Relaxed point defects in La2Hf2O5S2 (I4/mmm)

Each is one defect in a periodic cell, named by the atoms that it adds and removes. Nearby atoms may have rearranged, and its site needn't be the most stable one. Unless it was free, the lattice is the bulk crystal's, which may come from another functional.

Hf in place of one S atom (Hf19La18O45S17, charge +4), loosely relaxed in r2SCAN:
99
Lattice="12.083 0 0 0 12.083 0 6.0415 6.0415 12.0481" pbc="T T T"
O 3.87 3.869 0.069
O 8.213 3.87 0.069
O 3.871 8.212 0.069
O 8.213 8.212 0.068
Hf 12.081 12.084 1.806
Hf 12.081 4.044 1.86
Hf 12.081 8.04 1.859
Hf 4.042 12.084 1.86
Hf 8.038 12.084 1.86
Hf 4.026 4.028 1.979
Hf 8.053 4.029 1.98
Hf 4.027 8.056 1.979
Hf 8.054 8.056 1.979
O 4.022 1.997 2.435
O 8.058 1.997 2.432
O 12.08 1.995 2.399
O 1.994 4.023 2.433
O 10.085 4.025 2.432
O 12.082 6.042 2.397
O 1.994 8.06 2.433
O 10.086 8.059 2.434
O 4.022 10.088 2.433
O 8.059 10.088 2.433
O 12.081 10.089 2.399
O 1.992 12.083 2.399
O 6.04 12.084 2.397
O 10.087 12.084 2.4
O 6.04 4.026 2.456
O 4.024 6.042 2.457
O 8.056 6.042 2.455
O 6.04 8.058 2.456
La 2.029 2.033 3.907
La 10.046 2.035 3.906
La 2.03 10.05 3.907
La 10.049 10.051 3.909
La 6.04 6.042 4.08
La 10.102 6.041 4.081
La 14.062 6.04 4.08
La 6.043 10.105 4.08
La 6.042 14.065 4.08
S 3.996 3.995 4.896
S 8.083 4 4.895
S 12.081 3.973 4.892
S 3.994 8.09 4.894
S 8.085 8.087 4.896
S 12.083 8.107 4.893
S 3.974 12.083 4.893
S 8.109 12.084 4.893
Hf 12.079 12.085 6.196
S 10.381 10.383 7.028
S 13.782 10.382 7.024
S 10.38 13.785 7.028
S 13.781 13.785 7.028
S 6.043 6.042 7.077
S 10.088 6.043 7.095
S 14.074 6.041 7.094
S 6.039 10.091 7.094
S 6.04 14.075 7.094
La 4.045 4.046 7.888
La 8.042 4.043 7.888
La 12.079 4.032 7.93
La 4.044 8.036 7.888
La 8.039 8.038 7.889
La 12.081 8.052 7.93
La 4.026 12.084 7.927
La 8.054 12.083 7.928
La 12.082 12.083 8.967
O 8.053 6.041 9.504
O 16.112 6.04 9.504
O 6.041 8.053 9.504
O 10.041 8.061 9.492
O 14.124 8.06 9.491
O 8.06 10.041 9.492
O 16.104 10.041 9.489
O 8.06 14.124 9.492
O 16.104 14.125 9.491
O 6.042 16.112 9.504
O 10.041 16.105 9.493
O 14.124 16.105 9.491
O 12.082 6.041 9.557
O 6.041 12.082 9.554
O 12.083 9.965 9.897
O 9.965 12.082 9.899
O 14.199 12.082 9.897
O 12.082 14.2 9.897
Hf 6.041 6.041 10.029
Hf 14.105 6.041 10.05
Hf 6.04 10.06 10.05
Hf 6.04 14.105 10.05
Hf 10.06 6.042 10.051
Hf 9.969 9.969 10.238
Hf 14.196 9.969 10.239
Hf 9.969 14.196 10.238
Hf 14.196 14.196 10.237
O 6.038 6.043 11.949
O 10.054 6.043 11.977
O 14.109 6.042 11.977
O 6.041 10.056 11.976
O 6.04 14.111 11.976

Hf in place of one S atom (Hf19La18O45S17, charge +6), loosely relaxed in r2SCAN:
99
Lattice="12.083 0 0 0 12.083 0 6.0415 6.0415 12.0481" pbc="T T T"
O 3.997 3.972 0.039
O 3.998 8.11 0.039
O 12.008 12.084 0.043
Hf 12.144 4.076 1.845
Hf 12.145 8.008 1.845
Hf 7.777 12.083 1.796
Hf 7.999 4.065 1.872
Hf 7.998 8.023 1.873
Hf 3.979 12.084 1.911
Hf 4.023 4.027 1.952
Hf 4.024 8.059 1.953
Hf 12.243 12.084 1.951
O 8.194 1.923 2.333
O 10.07 4.116 2.336
O 10.071 7.971 2.332
O 8.195 10.162 2.336
O 12.025 2.015 2.375
O 7.983 6.043 2.379
O 12.133 6.042 2.411
O 12.026 10.07 2.376
O 3.988 2 2.48
O 2.015 4.009 2.468
O 6.04 3.954 2.454
O 4.05 6.043 2.455
O 2.015 8.076 2.468
O 6.04 8.134 2.456
O 3.987 10.086 2.48
O 5.965 12.083 2.451
O 1.996 12.085 2.559
La 10.073 2.343 3.796
La 10.074 9.736 3.798
O 11.317 12.083 4.024
La 14.137 2.092 4.115
La 6.032 6.045 4.09
La 10.077 6.049 4.066
La 14.094 6.043 4.088
La 5.966 10.018 4.138
La 14.139 9.992 4.114
La 5.969 14.152 4.131
S 8.157 12.083 4.816
S 4.017 4.024 4.91
S 8.061 4.022 4.858
S 12.07 4.032 4.889
S 4.017 8.059 4.911
S 8.058 8.066 4.861
S 12.074 8.052 4.891
S 4.015 12.085 4.906
Hf 10.319 12.085 5.699
S 10.17 10.153 7.002
S 10.173 14.012 7.003
S 6.044 6.04 7.09
S 10.055 6.041 7.102
S 14.095 6.041 7.109
S 6.082 10.091 7.107
S 13.999 10.153 7.086
S 13.999 14.016 7.085
S 6.083 14.078 7.106
La 4.037 4.033 7.919
La 4.035 8.05 7.919
La 4.026 12.085 7.923
La 8.018 4.076 7.97
La 12.108 4.067 7.959
La 8.016 8.005 7.968
La 12.109 8.015 7.96
La 7.956 12.084 8.194
La 12.201 12.085 8.406
O 14.103 8.048 9.528
O 10.06 8.068 9.533
O 16.114 10.044 9.544
O 16.114 14.122 9.546
O 10.061 16.097 9.534
O 14.103 16.117 9.528
O 8.043 6.041 9.595
O 12.073 6.042 9.557
O 16.117 6.041 9.576
O 6.045 8.037 9.57
O 8.073 10.059 9.559
O 6.033 12.083 9.605
O 8.073 14.107 9.56
O 6.046 16.128 9.571
O 12.076 10.044 9.654
O 10.063 12.082 9.663
O 14.14 12.083 9.701
O 12.076 14.123 9.655
Hf 14.103 6.041 10.037
Hf 6.018 6.041 10.145
Hf 10.058 6.042 10.096
Hf 6.023 10.034 10.082
Hf 14.145 10.011 10.121
Hf 6.023 14.132 10.082
Hf 14.145 14.154 10.122
Hf 10.055 10.029 10.193
Hf 10.056 14.137 10.193
O 10.023 6.043 12.038
O 13.979 6.042 11.967
O 14.081 10.007 12.027
O 6.096 10.069 11.993
O 6.096 14.097 11.994
O 14.08 14.159 12.028

Hf in place of one S atom (Hf19La18O45S17, charge -2), loosely relaxed in r2SCAN:
99
Lattice="12.083 0 0 0 12.083 0 6.0415 6.0415 12.0481" pbc="T T T"
O 3.926 3.931 0.049
O 8.159 3.922 0.05
O 3.93 8.151 0.048
O 8.153 8.159 0.05
Hf 12.081 4.027 1.883
Hf 12.08 8.058 1.883
Hf 4.025 12.084 1.883
Hf 8.056 12.083 1.883
Hf 12.081 12.084 1.881
Hf 4.009 4.012 1.978
Hf 8.069 4.012 1.978
Hf 4.01 8.071 1.977
Hf 8.071 8.073 1.979
O 4.047 1.997 2.409
O 8.034 1.996 2.414
O 12.081 2.01 2.383
O 1.994 4.048 2.409
O 6.04 4.034 2.431
O 10.085 4.048 2.412
O 4.032 6.042 2.433
O 8.047 6.041 2.429
O 12.082 6.042 2.38
O 1.995 8.037 2.412
O 6.039 8.048 2.431
O 10.085 8.033 2.408
O 4.046 10.086 2.41
O 8.033 10.087 2.409
O 12.082 10.073 2.382
O 2.009 12.082 2.381
O 6.04 12.083 2.381
O 10.071 12.083 2.384
La 6.042 6.042 4.081
La 10.096 6.042 4.076
La 14.067 6.043 4.079
La 6.04 10.095 4.076
La 10.099 10.102 4.076
La 14.065 10.101 4.064
La 6.041 14.071 4.078
La 10.1 14.066 4.068
La 14.065 14.068 4.073
S 4.016 4.019 4.87
S 8.064 4.019 4.874
S 12.083 4.046 4.873
S 12.081 8.038 4.873
S 4.019 8.063 4.876
S 8.063 8.063 4.87
S 4.043 12.084 4.871
S 8.035 12.08 4.873
Hf 12.075 12.087 6.043
S 6.04 6.041 7.106
S 10.085 6.041 7.115
S 14.079 6.043 7.115
S 6.041 10.087 7.114
S 10.22 10.221 7.065
S 13.938 10.227 7.066
S 10.224 13.942 7.068
S 13.943 13.944 7.065
S 6.042 14.081 7.116
La 4.007 4.009 7.86
La 8.07 4.011 7.867
La 12.081 3.995 7.882
La 4.01 8.072 7.863
La 8.073 8.073 7.861
La 12.084 8.088 7.884
La 3.996 12.083 7.882
La 8.087 12.084 7.884
La 12.088 12.08 8.568
O 8.056 6.04 9.55
O 16.108 6.041 9.548
O 6.04 8.056 9.549
O 10.047 8.059 9.549
O 14.117 8.058 9.547
O 8.057 10.049 9.55
O 16.107 10.049 9.545
O 8.057 14.117 9.549
O 16.106 14.118 9.548
O 6.041 16.11 9.549
O 10.048 16.108 9.547
O 14.115 16.108 9.548
O 12.082 6.042 9.573
O 6.039 12.083 9.574
O 12.083 9.998 9.844
O 9.999 12.083 9.836
O 14.167 12.083 9.845
O 12.082 14.167 9.837
Hf 6.04 6.042 10.051
Hf 10.065 6.042 10.057
Hf 14.1 6.041 10.058
Hf 6.041 10.065 10.057
Hf 6.04 14.101 10.058
Hf 10.016 10.016 10.193
Hf 14.151 10.015 10.193
Hf 10.016 14.149 10.191
Hf 14.15 14.151 10.193
O 6.037 6.044 11.985
O 10.06 6.042 11.99
O 14.104 6.044 11.991
O 6.039 10.062 11.99
O 6.04 14.106 11.99

Hf in place of one S atom (Hf19La18O45S17, charge +3, atomic moments summing to 0.6 μB), relaxed in r2SCAN:
99
Lattice="12.083 0 0 0 12.083 0 6.0415 6.0415 12.0481" pbc="T T T"
O 3.896 3.896 0.06
O 8.196 3.886 0.068
O 3.888 8.195 0.068
O 8.185 8.185 0.059
Hf 12.082 12.083 1.824
Hf 12.086 4.04 1.865
Hf 12.077 8.045 1.865
Hf 4.036 12.089 1.868
Hf 8.045 12.08 1.869
Hf 4.022 4.023 1.978
Hf 8.058 4.025 1.984
Hf 4.024 8.058 1.983
Hf 8.059 8.061 1.978
O 4.027 1.999 2.432
O 8.06 1.997 2.436
O 12.08 2 2.398
O 1.996 4.03 2.432
O 10.087 4.022 2.434
O 12.083 6.042 2.394
O 1.995 8.058 2.43
O 10.085 8.055 2.431
O 4.024 10.088 2.429
O 8.053 10.087 2.431
O 12.084 10.084 2.399
O 1.997 12.081 2.4
O 6.041 12.085 2.397
O 10.085 12.086 2.404
O 6.041 4.028 2.453
O 4.028 6.042 2.454
O 8.054 6.042 2.452
O 6.04 8.056 2.454
La 10.068 2.022 3.929
La 2.022 10.056 3.919
La 2.024 2.035 3.971
La 10.051 10.052 3.97
La 6.042 6.042 4.083
La 10.099 6.041 4.074
La 14.069 6.044 4.077
La 6.04 10.101 4.074
La 6.04 14.07 4.076
S 4.004 4.007 4.893
S 8.088 3.995 4.894
S 12.082 4.007 4.889
S 3.995 8.089 4.895
S 8.076 8.077 4.892
S 12.083 8.086 4.889
S 3.987 12.082 4.888
S 8.089 12.086 4.89
Hf 12.086 12.08 6.123
S 13.805 10.363 7.011
S 10.359 13.806 7.013
S 6.04 6.04 7.081
S 10.087 6.043 7.102
S 14.077 6.043 7.103
S 6.04 10.089 7.1
S 10.303 10.307 7.056
S 13.86 13.864 7.055
S 6.041 14.078 7.102
La 4.032 4.033 7.889
La 8.04 4.041 7.893
La 12.085 4.029 7.92
La 4.041 8.038 7.894
La 8.045 8.047 7.885
La 12.075 8.057 7.923
La 4.027 12.088 7.922
La 8.056 12.077 7.922
La 12.078 12.085 8.859
O 8.054 6.039 9.513
O 16.11 6.043 9.515
O 6.038 8.053 9.512
O 10.044 8.058 9.507
O 14.12 8.064 9.495
O 8.058 10.045 9.507
O 16.099 10.044 9.494
O 8.064 14.12 9.495
O 16.106 14.118 9.509
O 6.043 16.11 9.514
O 10.043 16.101 9.496
O 14.117 16.106 9.508
O 12.081 6.042 9.561
O 6.041 12.082 9.56
O 12.088 9.983 9.87
O 9.98 12.088 9.872
O 14.181 12.076 9.869
O 12.075 14.184 9.871
Hf 6.041 6.04 10.034
Hf 10.062 6.039 10.053
Hf 14.101 6.043 10.054
Hf 6.038 10.062 10.051
Hf 6.043 14.101 10.052
Hf 9.983 9.983 10.221
Hf 14.18 9.983 10.233
Hf 9.982 14.182 10.233
Hf 14.18 14.18 10.22
O 6.038 6.043 11.958
O 10.056 6.039 11.981
O 14.107 6.046 11.982
O 6.037 10.058 11.979
O 6.044 14.108 11.979

Hf in place of one S atom (Hf19La18O45S17, charge +1, atomic moments summing to 1.7 μB), relaxed in r2SCAN:
99
Lattice="12.083 0 0 0 12.083 0 6.0415 6.0415 12.0481" pbc="T T T"
O 3.916 3.917 0.054
O 8.166 3.916 0.054
O 3.917 8.165 0.054
O 8.165 8.166 0.054
Hf 12.082 4.032 1.876
Hf 12.082 8.053 1.876
Hf 4.03 12.084 1.876
Hf 8.051 12.084 1.876
Hf 12.082 12.084 1.852
Hf 4.014 4.016 1.98
Hf 8.066 4.017 1.98
Hf 4.015 8.067 1.979
Hf 8.066 8.068 1.98
O 4.033 1.997 2.427
O 8.05 1.997 2.428
O 12.083 2.007 2.387
O 1.995 4.034 2.428
O 6.04 4.031 2.445
O 10.086 4.033 2.427
O 4.029 6.042 2.446
O 8.052 6.042 2.444
O 12.083 6.042 2.387
O 1.996 8.052 2.428
O 6.04 8.053 2.445
O 10.085 8.051 2.427
O 4.031 10.087 2.427
O 8.049 10.087 2.427
O 12.081 10.078 2.385
O 2.005 12.084 2.386
O 6.041 12.084 2.387
O 10.075 12.083 2.386
La 10.085 10.087 4.007
La 14.079 10.088 4.004
La 10.086 14.08 4.005
La 14.081 14.082 4.01
La 6.042 6.043 4.076
La 10.096 6.042 4.068
La 14.071 6.042 4.069
La 6.041 10.097 4.068
La 6.041 14.071 4.069
S 4.012 4.013 4.891
S 8.071 4.011 4.892
S 12.082 4.035 4.888
S 12.082 8.049 4.888
S 4.01 8.072 4.892
S 8.071 8.072 4.89
S 4.034 12.083 4.887
S 8.048 12.083 4.887
Hf 12.08 12.084 5.963
S 6.039 6.041 7.097
S 10.082 6.042 7.112
S 14.082 6.041 7.112
S 6.041 10.084 7.112
S 10.26 10.262 7.064
S 13.902 10.264 7.064
S 10.259 13.905 7.064
S 13.903 13.902 7.065
S 6.04 14.084 7.113
La 4.025 4.026 7.893
La 8.055 4.027 7.893
La 12.081 4.012 7.912
La 4.025 8.056 7.893
La 8.054 8.056 7.892
La 12.081 8.071 7.912
La 4.012 12.083 7.912
La 8.068 12.084 7.912
La 12.082 12.082 8.686
O 8.055 6.041 9.529
O 16.108 6.041 9.529
O 6.04 8.056 9.529
O 10.047 8.061 9.526
O 14.115 8.061 9.525
O 8.061 10.049 9.526
O 16.103 10.049 9.525
O 8.061 14.116 9.526
O 16.103 14.116 9.527
O 6.041 16.109 9.53
O 10.048 16.104 9.526
O 14.115 16.104 9.526
O 12.081 6.041 9.565
O 6.041 12.082 9.566
O 12.082 10.007 9.834
O 10.007 12.082 9.833
O 14.157 12.082 9.834
O 12.082 14.157 9.833
Hf 6.04 6.041 10.044
Hf 10.065 6.041 10.059
Hf 14.098 6.041 10.059
Hf 6.041 10.065 10.058
Hf 6.041 14.099 10.059
Hf 10.003 10.003 10.209
Hf 14.161 10.003 10.209
Hf 10.003 14.161 10.208
Hf 14.16 14.161 10.208
O 6.038 6.044 11.969
O 10.059 6.042 11.986
O 14.103 6.042 11.986
O 6.04 10.062 11.986
O 6.041 14.105 11.986

Hf in place of one S atom (Hf19La18O45S17, charge +5, atomic moments summing to 0.5 μB), loosely relaxed in r2SCAN:
99
Lattice="12.083 0 0 0 12.083 0 6.0415 6.0415 12.0481" pbc="T T T"
O 3.981 3.973 0.044
O 3.982 8.109 0.045
Hf 12.117 4.073 1.847
Hf 12.117 8.012 1.848
Hf 7.867 12.084 1.81
Hf 7.973 4.068 1.88
Hf 7.972 8.018 1.881
Hf 3.994 12.084 1.923
Hf 12.184 12.084 1.897
Hf 3.996 4.028 1.963
Hf 3.996 8.057 1.963
O 10.047 4.094 2.321
O 10.047 7.992 2.313
O 8.06 1.987 2.355
O 12.022 2.012 2.356
O 7.976 6.042 2.41
O 12.107 6.042 2.408
O 8.06 10.098 2.357
O 12.022 10.073 2.357
O 3.986 2.001 2.475
O 1.989 4.003 2.467
O 6.007 3.999 2.465
O 4.001 6.042 2.463
O 1.99 8.082 2.467
O 6.006 8.086 2.464
O 3.985 10.085 2.474
O 1.979 12.083 2.52
O 5.999 12.083 2.478
La 10.041 2.241 3.722
La 10.041 9.832 3.727
La 14.095 2.053 4.093
La 6.015 6.044 4.096
La 14.068 6.045 4.089
La 10.054 6.054 4.062
La 5.977 10.028 4.103
La 14.098 10.03 4.096
La 5.979 14.136 4.099
O 11.572 12.081 4.234
S 8.264 12.083 4.827
S 3.996 4.013 4.905
S 8.068 4.01 4.862
S 12.035 4.009 4.869
S 3.997 8.069 4.905
S 8.061 8.076 4.865
S 12.041 8.075 4.871
S 4.003 12.086 4.904
Hf 10.427 12.082 5.779
S 10.169 10.129 7.05
S 6.047 6.04 7.086
S 10.07 6.039 7.1
S 14.094 6.041 7.098
S 6.09 10.095 7.095
S 13.998 10.153 7.102
S 10.169 14.038 7.051
S 13.999 14.019 7.1
S 6.091 14.074 7.095
La 4.039 4.026 7.902
La 8.035 4.071 7.95
La 8.033 8.009 7.947
La 4.036 8.06 7.901
La 4.03 12.084 7.913
La 12.114 4.068 7.955
La 12.113 8.018 7.955
La 7.969 12.081 8.178
La 12.214 12.085 8.448
O 16.123 6.043 9.548
O 6.054 8.044 9.544
O 14.113 8.047 9.528
O 10.066 8.066 9.543
O 16.122 10.044 9.541
O 16.123 14.123 9.54
O 6.055 16.123 9.546
O 10.067 16.101 9.543
O 14.114 16.12 9.529
O 8.057 6.041 9.57
O 12.084 6.042 9.564
O 8.077 10.058 9.563
O 6.04 12.083 9.6
O 8.077 14.105 9.563
O 12.084 10.042 9.679
O 10.07 12.083 9.687
O 14.152 12.084 9.719
O 12.085 14.126 9.679
Hf 14.117 6.042 10.045
Hf 6.033 6.042 10.101
Hf 10.068 6.042 10.103
Hf 6.031 10.036 10.077
Hf 14.156 10.006 10.128
Hf 6.032 14.13 10.078
Hf 14.156 14.161 10.128
Hf 10.056 10.026 10.199
Hf 10.057 14.141 10.199
O 6.047 6.043 12.035
O 10.05 6.043 12.042
O 14.049 6.043 11.974
O 14.079 10.016 12.029
O 6.086 10.073 11.989
O 6.087 14.094 11.99
O 14.077 14.151 12.029

Hf in place of one S atom (Hf19La18O45S17, charge -1, atomic moments summing to 0.6 μB), loosely relaxed in r2SCAN:
99
Lattice="12.083 0 0 0 12.083 0 6.0415 6.0415 12.0481" pbc="T T T"
O 8.156 3.925 0.048
O 3.932 8.15 0.046
O 3.918 3.923 0.053
O 8.16 8.165 0.054
Hf 12.08 4.028 1.883
Hf 12.082 8.056 1.883
Hf 4.026 12.083 1.881
Hf 8.054 12.085 1.881
Hf 12.081 12.083 1.865
Hf 4.009 4.011 1.982
Hf 8.065 4.018 1.977
Hf 4.015 8.067 1.975
Hf 8.071 8.073 1.982
O 4.034 1.995 2.419
O 8.038 1.998 2.415
O 12.083 2.007 2.385
O 1.993 4.036 2.419
O 6.038 4.032 2.434
O 10.083 4.045 2.414
O 4.031 6.04 2.436
O 8.05 6.044 2.433
O 12.083 6.042 2.383
O 1.997 8.039 2.413
O 10.087 8.047 2.419
O 6.042 8.051 2.435
O 4.043 10.085 2.412
O 8.046 10.089 2.42
O 12.081 10.076 2.385
O 2.006 12.083 2.383
O 6.04 12.084 2.381
O 10.073 12.082 2.384
La 14.086 10.08 4.047
La 10.079 14.085 4.048
La 6.042 6.041 4.081
La 10.098 6.047 4.078
La 14.07 6.036 4.078
La 6.045 10.099 4.077
La 10.105 10.109 4.052
La 6.035 14.07 4.078
La 14.058 14.059 4.052
S 4.012 4.013 4.879
S 8.06 4.023 4.877
S 12.079 4.039 4.879
S 12.086 8.045 4.879
S 4.023 8.059 4.879
S 8.069 8.07 4.878
S 4.038 12.08 4.878
S 8.042 12.087 4.878
Hf 12.077 12.087 6.018
S 6.04 6.042 7.105
S 10.087 6.042 7.114
S 14.077 6.04 7.114
S 6.041 10.088 7.114
S 10.241 10.244 7.066
S 13.939 10.226 7.062
S 10.221 13.942 7.061
S 13.924 13.925 7.067
S 6.039 14.079 7.115
La 4.013 4.014 7.877
La 8.068 4.011 7.868
La 12.076 3.998 7.887
La 4.01 8.071 7.867
La 8.067 8.069 7.874
La 12.087 8.083 7.887
La 3.999 12.079 7.887
La 8.082 12.087 7.887
La 12.086 12.08 8.612
O 8.056 6.043 9.542
O 16.107 6.04 9.543
O 6.042 8.057 9.542
O 10.048 8.061 9.544
O 14.113 8.06 9.545
O 8.059 10.05 9.545
O 16.106 10.052 9.544
O 8.058 14.114 9.546
O 16.105 14.116 9.544
O 6.039 16.108 9.544
O 10.05 16.106 9.545
O 14.114 16.106 9.544
O 12.082 6.042 9.567
O 6.04 12.083 9.569
O 12.078 10.012 9.836
O 10.01 12.079 9.83
O 14.155 12.087 9.836
O 12.086 14.154 9.83
Hf 6.041 6.041 10.045
Hf 10.065 6.042 10.057
Hf 14.099 6.041 10.058
Hf 6.041 10.066 10.059
Hf 6.04 14.1 10.059
Hf 10.008 10.009 10.202
Hf 14.154 10.011 10.195
Hf 10.012 14.153 10.193
Hf 14.155 14.156 10.203
O 6.037 6.044 11.977
O 10.06 6.043 11.989
O 14.102 6.041 11.989
O 6.041 10.062 11.991
O 6.039 14.106 11.991

Hf in place of one La atom (Hf19La17O45S18, charge +1), loosely relaxed in r2SCAN:
99
Lattice="12.083 0 0 0 12.083 0 6.0415 6.0415 12.0481" pbc="T T T"
O 4.014 4.017 0.008
O 8.067 4.018 0.005
O 4.014 8.068 0.007
O 8.066 8.068 0.005
Hf 4.023 4.026 1.943
Hf 8.059 4.025 1.941
Hf 12.082 4.032 1.907
Hf 4.022 8.06 1.942
Hf 8.058 8.061 1.939
Hf 12.081 8.054 1.907
Hf 4.029 12.085 1.907
Hf 8.051 12.084 1.907
Hf 12.082 12.085 1.912
O 4.03 2.013 2.441
O 8.052 2.012 2.44
O 12.084 2.024 2.406
O 2.01 4.033 2.441
O 10.071 4.031 2.439
O 12.083 6.043 2.444
O 2.009 8.052 2.441
O 10.07 8.052 2.44
O 4.028 10.073 2.437
O 8.05 10.073 2.439
O 12.081 10.061 2.406
O 2.021 12.087 2.406
O 6.04 12.085 2.442
O 10.059 12.084 2.406
O 6.041 4.034 2.463
O 4.03 6.043 2.466
O 8.05 6.043 2.463
O 6.04 8.051 2.462
La 6.042 6.044 4.094
La 10.075 6.039 4.075
La 14.091 6.042 4.08
La 6.039 10.074 4.072
La 10.09 10.092 4.068
La 14.073 10.095 4.069
La 6.043 14.095 4.075
La 10.093 14.076 4.068
La 14.075 14.078 4.073
S 12.079 12.083 4.821
S 4.006 4.007 4.928
S 8.08 4.004 4.928
S 12.083 4.023 4.907
S 4.003 8.081 4.927
S 8.079 8.079 4.928
S 12.079 8.061 4.906
S 4.024 12.084 4.896
S 8.059 12.082 4.906
S 6.04 6.042 7.146
S 10.063 6.043 7.139
S 14.099 6.039 7.14
S 6.04 10.066 7.138
S 6.048 14.109 7.138
S 10.239 10.237 7.219
S 13.926 10.235 7.215
S 10.239 13.932 7.218
S 13.915 13.941 7.216
La 4.014 4.016 7.939
La 8.068 4.019 7.942
La 12.082 4.01 7.907
La 4.012 8.066 7.941
La 8.066 8.068 7.939
La 12.083 8.077 7.909
La 3.997 12.101 7.88
La 8.079 12.083 7.909
Hf 12.083 12.083 8.503
O 8.066 6.043 9.576
O 12.082 6.042 9.575
O 16.098 6.041 9.576
O 6.039 8.068 9.575
O 10.105 8.073 9.597
O 14.06 8.074 9.599
O 8.07 10.106 9.598
O 16.092 10.114 9.586
O 12.082 10.238 9.622
O 6.036 12.084 9.567
O 10.237 12.083 9.62
O 13.931 12.084 9.616
O 12.082 13.929 9.619
O 8.071 14.061 9.597
O 16.093 14.062 9.593
O 6.041 16.1 9.576
O 10.106 16.094 9.597
O 14.058 16.094 9.596
Hf 6.04 6.042 10.094
Hf 10.085 6.042 10.097
Hf 14.079 6.042 10.096
Hf 10.046 10.047 10.133
Hf 14.119 10.05 10.129
Hf 6.039 10.089 10.095
Hf 6.039 14.079 10.095
Hf 10.046 14.119 10.131
Hf 14.118 14.119 10.129
O 6.041 6.041 12.017
O 10.086 6.044 12.022
O 14.077 6.043 12.022
O 6.039 10.09 12.022
O 6.039 14.078 12.022
